Relaxed surfaces of Mo4GaAlC2 (P-6m2)

Miller indices refer to the conventional cell with roughly a = 3.1 Å, c = 13.3 Å. A slab's termination, or an adsorbate's site, needn't be the most stable one. Unless it was free, the lattice is the bulk crystal's, which may come from another functional.

A (10-10) slab (4 Al, 8 C, 4 Ga and 16 Mo atoms), relaxed in r2SCAN with the first 16 atoms held:
32
Lattice="3.0326 0 0 0 13.2846 0 0 0 25.9606" pbc="T T F"
Mo 0 2.119 10.792
Al 0 6.642 10.792
Mo 0 11.166 10.792
C 1.516 3.302 11.667
C 1.516 9.982 11.667
Ga 0 0 12.543
Mo 0 4.485 12.543
Mo 0 8.8 12.543
Mo 1.516 2.119 13.418
Al 1.516 6.642 13.418
Mo 1.516 11.166 13.418
C 0 3.302 14.293
C 0 9.982 14.293
Ga 1.516 0 15.169
Mo 1.516 4.485 15.169
Mo 1.516 8.8 15.169
Ga 0 0 7.402
Mo 1.516 2.041 8.38
Mo 1.516 11.244 8.38
C 0 3.358 8.895
C 0 9.927 8.895
Mo 1.516 4.399 9.933
Mo 1.516 8.886 9.933
Ga 1.516 0 9.967
Mo 0 2.199 16.026
Al 0 6.642 15.967
Mo 0 11.086 16.026
C 1.516 3.238 17.057
C 1.516 10.046 17.057
Mo 0 4.556 17.57
Mo 0 8.728 17.57
Al 1.516 6.642 18.505

A (0001) slab (1 Al, 2 C, 1 Ga and 4 Mo atoms), relaxed in r2SCAN with the first 3 atoms held:
8
Lattice="3.0326 0 0 -1.5163 2.6263 0 0 0 25.7461" pbc="T T F"
C 1.516 0.875 10.592
Mo 0 0 11.775
Al 0 1.751 13.932
Ga 0 0 7.257
Mo 0 1.751 9.415
Mo 0 0 16.083
C 1.516 0.875 17.289
Mo 0 1.751 18.407

A (10-11) slab (4 Al, 8 C, 4 Ga and 16 Mo atoms), relaxed in r2SCAN with the first 13 atoms held:
32
Lattice="3.0326 0 0 1.5163 13.5418 0 0 0 25.7555" pbc="T T F"
C 3.033 9.453 10.944
Mo 3.033 1.399 11.136
Mo 1.516 8.123 11.573
Al 3.033 5.837 12.013
C 1.516 2.391 12.225
Ga 1.516 12.523 12.443
Mo 3.033 10.275 12.891
Mo 3.033 3.381 13.313
C 1.516 8.944 13.52
Mo 1.516 0.89 13.713
Mo 3.033 7.614 14.149
Al 1.516 5.328 14.59
C 3.033 1.881 14.801
Ga 1.516 13.459 7.403
Mo 3.033 11.295 7.989
C 1.516 9.888 8.244
Mo 1.516 1.737 8.738
Mo 3.033 8.667 9.039
C 3.033 2.929 9.478
Al 1.516 6.357 9.45
Ga 3.033 13.003 9.936
Mo 1.516 10.764 10.331
Mo 1.516 3.811 10.632
Ga 3.033 11.966 15.279
Mo 1.516 9.679 15.448
Mo 1.516 2.899 15.86
Mo 3.033 0.482 16.288
C 3.033 8.461 16.259
Mo 1.516 7.086 16.5
Al 3.033 4.896 17.229
C 1.516 1.344 17.501
Mo 3.033 2.451 18.24

A (20-21) slab (8 Al, 16 C, 8 Ga and 32 Mo atoms), relaxed in r2SCAN with the first 28 atoms held:
64
Lattice="3.0326 0 0 1.5163 26.6988 0 0 0 26.7821" pbc="T T F"
Ga 1.516 12.962 11.21
C 3.033 22.982 11.321
Al 3.033 6.266 11.428
Mo 1.516 17.425 11.651
Mo 3.033 10.767 11.873
C 1.516 2.856 11.971
Mo 1.516 21.719 12.076
Mo 3.033 14.984 12.29
Ga 1.516 26.182 12.517
C 1.516 9.503 12.628
Al 3.033 19.486 12.735
Mo 3.033 3.947 12.958
Mo 3.033 23.988 13.18
C 1.516 16.076 13.278
Mo 3.033 8.24 13.383
Mo 1.516 1.506 13.597
Ga 3.033 12.704 13.824
C 1.516 22.723 13.935
Al 1.516 6.007 14.042
Mo 3.033 17.167 14.265
Mo 1.516 10.509 14.487
C 3.033 2.598 14.584
Mo 3.033 21.461 14.689
Mo 1.516 14.726 14.903
Ga 3.033 25.924 15.131
C 3.033 9.245 15.241
Al 1.516 19.228 15.348
Mo 1.516 3.688 15.572
Ga 1.516 26.677 7.427
Mo 3.033 24.557 8.206
Mo 1.516 1.918 8.59
C 1.516 23.181 8.589
Ga 3.033 13.223 8.705
C 3.033 3.182 9.224
Mo 1.516 11.075 9.465
Mo 3.033 22.036 9.495
C 3.033 9.718 9.856
Mo 1.516 15.168 9.89
Ga 3.033 26.437 9.974
Al 1.516 19.779 10.114
Mo 1.516 4.121 10.353
C 3.033 16.408 10.559
Mo 1.516 24.239 10.588
Mo 1.516 8.588 10.79
Mo 3.033 1.773 11.002
Mo 1.516 23.672 15.757
C 3.033 15.804 15.917
Mo 1.516 7.979 15.961
Mo 3.033 1.325 16.197
Al 3.033 5.753 16.564
Ga 1.516 12.413 16.715
C 3.033 22.541 16.688
Mo 1.516 16.932 16.856
Mo 3.033 10.137 17.097
Mo 1.516 21.189 17.072
C 1.516 2.259 17.325
Mo 3.033 14.563 17.523
Mo 3.033 3.519 17.964
C 1.516 8.991 18.001
Al 3.033 19.074 18.002
Mo 3.033 7.639 18.371
C 1.516 15.547 18.64
Al 1.516 5.484 19.113
Mo 3.033 16.732 19.253
